Relaxed surfaces of PdSnTe (R3)

Miller indices refer to the conventional cell with roughly a = 9.3 Å, c = 11.4 Å. A slab's termination, or an adsorbate's site, needn't be the most stable one. Unless it was free, the lattice is the bulk crystal's, which may come from another functional.

A (10-11) slab (8 Pd, 8 Sn and 8 Te atoms), relaxed in RPBE with the first 12 atoms held:
24
Lattice="6.6749 0 0 -0.0428 6.6748 0 0 0 25.9881" pbc="T T F"
Sn 2.384 2.399 10.446
Sn 0.747 5.768 10.471
Pd 6.606 3.278 11.306
Pd 3.212 6.627 11.33
Te 5.76 0.814 12.174
Te 4.078 4.104 12.161
Sn 2.398 0.763 13.815
Te 0.777 4.105 13.822
Pd 3.236 3.232 14.678
Pd 6.549 6.592 14.665
Sn 5.721 2.392 15.506
Te 4.058 5.743 15.546
Te 0.951 4.461 7.09
Sn 2.289 1.267 7.408
Pd 0.003 0.127 8.083
Pd 3.336 3.587 8.156
Sn 5.884 2.68 8.741
Te 4.136 6.053 8.692
Sn 2.439 2.623 17.246
Sn 0.739 6.035 17.206
Pd 6.576 3.517 17.842
Pd 3.367 0.129 17.866
Te 5.74 1.152 18.838
Te 4.191 4.421 18.853

A (10-11) slab (8 Pd, 8 Sn and 8 Te atoms), relaxed in RPBE with the first 12 atoms held:
24
Lattice="6.6749 0 0 -0.0428 6.6748 0 0 0 25.9881" pbc="T T F"
Te 5.74 1.152 5.9
Te 4.191 4.421 5.885
Pd 3.367 0.129 6.872
Pd 6.576 3.517 6.896
Sn 2.439 2.623 7.492
Sn 0.739 6.035 7.532
Sn 5.721 2.392 9.233
Te 4.058 5.743 9.192
Pd 3.236 3.232 10.06
Pd 6.549 6.592 10.073
Sn 2.398 0.763 10.924
Te 0.777 4.105 10.916
Te 5.737 0.765 12.571
Te 4.067 4.093 12.593
Pd 6.549 3.247 13.391
Pd 3.217 6.597 13.452
Sn 2.308 2.356 14.193
Sn 0.761 5.68 14.199
Sn 5.837 2.602 15.962
Te 4.128 5.979 16.061
Pd 3.298 3.519 16.522
Pd 6.663 0.05 16.601
Sn 2.253 1.209 17.218
Te 0.92 4.388 17.594

A (10-11) slab with C added as an adsorbate (1 C, 8 Pd, 8 Sn and 8 Te atoms), relaxed in RPBE with the first 12 atoms held:
25
Lattice="6.6749 0 0 -0.0428 6.6748 0 0 0 25.9881" pbc="T T F"
Te 0.951 4.461 5.84
Sn 2.289 1.267 6.158
Pd 0.003 0.127 6.833
Pd 3.336 3.587 6.906
Te 4.136 6.053 7.442
Sn 5.884 2.68 7.491
Sn 2.384 2.399 9.196
Sn 0.747 5.768 9.221
Pd 6.606 3.278 10.056
Pd 3.212 6.627 10.08
Te 5.76 0.814 10.924
Te 4.078 4.104 10.911
Sn 2.358 0.86 12.516
Te 0.697 4.146 12.589
Pd 3.155 3.311 13.405
Pd 6.583 6.661 13.431
Te 4.036 5.763 14.172
Sn 5.583 2.36 14.27
Sn 0.899 6.059 15.896
Sn 2.184 2.878 15.983
C 3.23 6.255 16.145
Pd 4.267 1.356 16.621
Pd 6.355 3.665 16.62
Te 3.957 4.717 17.557
Te -0.003 1.281 17.918

A (10-11) slab with C added as an adsorbate (1 C, 8 Pd, 8 Sn and 8 Te atoms), relaxed in RPBE with the first 12 atoms held:
25
Lattice="6.6749 0 0 -0.0428 6.6748 0 0 0 25.9881" pbc="T T F"
Te 0.951 4.461 5.84
Sn 2.289 1.267 6.158
Pd 0.003 0.127 6.833
Pd 3.336 3.587 6.906
Te 4.136 6.053 7.442
Sn 5.884 2.68 7.491
Sn 2.384 2.399 9.196
Sn 0.747 5.768 9.221
Pd 6.606 3.278 10.056
Pd 3.212 6.627 10.08
Te 5.76 0.814 10.924
Te 4.078 4.104 10.911
Sn 2.422 0.769 12.559
Te 0.731 4.07 12.621
Pd 3.187 3.267 13.415
Pd 6.598 6.585 13.372
Sn 5.612 2.327 14.16
Te 4.147 5.735 14.255
Sn 2.17 2.529 15.894
Sn 0.791 6.113 16.045
C 6.523 2.767 16.152
Pd 3.419 0.185 16.633
Pd 5.439 4.462 16.662
Te 5.767 1.332 17.609
Te 2.965 4.495 17.912

A (10-11) slab (8 Pd, 8 Sn and 8 Te atoms), relaxed in RPBE with the first 12 atoms held:
24
Lattice="6.6749 0 0 -0.0428 6.6748 0 0 0 25.9881" pbc="T T F"
Te 0.951 4.461 5.84
Sn 2.289 1.267 6.158
Pd 0.003 0.127 6.833
Pd 3.336 3.587 6.906
Te 4.136 6.053 7.442
Sn 5.884 2.68 7.491
Sn 2.384 2.399 9.196
Sn 0.747 5.768 9.221
Pd 6.606 3.278 10.056
Pd 3.212 6.627 10.08
Te 5.76 0.814 10.924
Te 4.078 4.104 10.911
Sn 2.403 0.802 12.558
Te 0.755 4.086 12.606
Pd 3.245 3.257 13.435
Pd 6.577 6.586 13.396
Te 4.05 5.727 14.205
Sn 5.701 2.309 14.289
Sn 0.78 6.031 15.93
Sn 2.469 2.634 16.002
Pd 3.407 0.13 16.553
Pd 6.611 3.523 16.574
Te 5.763 1.159 17.552
Te 4.24 4.445 17.571

A (10-11) slab with CH3 added as an adsorbate (1 C, 3 H, 8 Pd, 8 Sn and 8 Te atoms), relaxed in RPBE with the first 12 atoms held:
28
Lattice="6.6749 0 0 -0.0428 6.6748 0 0 0 25.9881" pbc="T T F"
Te 5.74 1.152 5.9
Te 4.191 4.421 5.885
Pd 3.367 0.129 6.872
Pd 6.576 3.517 6.896
Sn 2.439 2.623 7.492
Sn 0.739 6.035 7.532
Sn 5.721 2.392 9.233
Te 4.058 5.743 9.192
Pd 3.236 3.232 10.06
Pd 6.549 6.592 10.073
Sn 2.398 0.763 10.924
Te 0.777 4.105 10.916
Te 5.707 0.801 12.552
Te 4.061 4.134 12.591
Pd 6.538 3.274 13.41
Pd 3.197 6.627 13.46
Sn 2.317 2.383 14.196
Sn 0.728 5.719 14.195
Sn 5.753 2.675 15.959
Te 4.065 6.063 16.055
Pd 3.188 3.566 16.484
Pd 6.609 0.143 16.593
Sn 2.224 1.226 17.372
Te 0.826 4.466 17.588
C 2.741 1.169 19.526
H 3.733 1.61 19.676
H 2.733 0.123 19.855
H 1.987 1.745 20.077

A (10-11) slab with CH3 added as an adsorbate (1 C, 3 H, 8 Pd, 8 Sn and 8 Te atoms), relaxed in RPBE with the first 12 atoms held:
28
Lattice="6.6749 0 0 -0.0428 6.6748 0 0 0 25.9881" pbc="T T F"
Te 0.951 4.461 5.84
Sn 2.289 1.267 6.158
Pd 0.003 0.127 6.833
Pd 3.336 3.587 6.906
Te 4.136 6.053 7.442
Sn 5.884 2.68 7.491
Sn 2.384 2.399 9.196
Sn 0.747 5.768 9.221
Pd 6.606 3.278 10.056
Pd 3.212 6.627 10.08
Te 5.76 0.814 10.924
Te 4.078 4.104 10.911
Sn 2.395 0.804 12.539
Te 0.755 4.089 12.596
Pd 3.237 3.265 13.439
Pd 6.583 6.575 13.393
Sn 5.688 2.307 14.228
Te 4.066 5.759 14.2
Sn 2.286 2.477 15.9
Sn 0.7 5.937 15.958
Pd 3.266 0.106 16.62
Pd 6.507 3.421 16.614
Te 4.065 4.357 17.484
Te 5.676 1.039 17.58
C 3.757 3.985 19.631
H 4.089 2.965 19.844
H 2.689 4.108 19.838
H 4.349 4.723 20.181
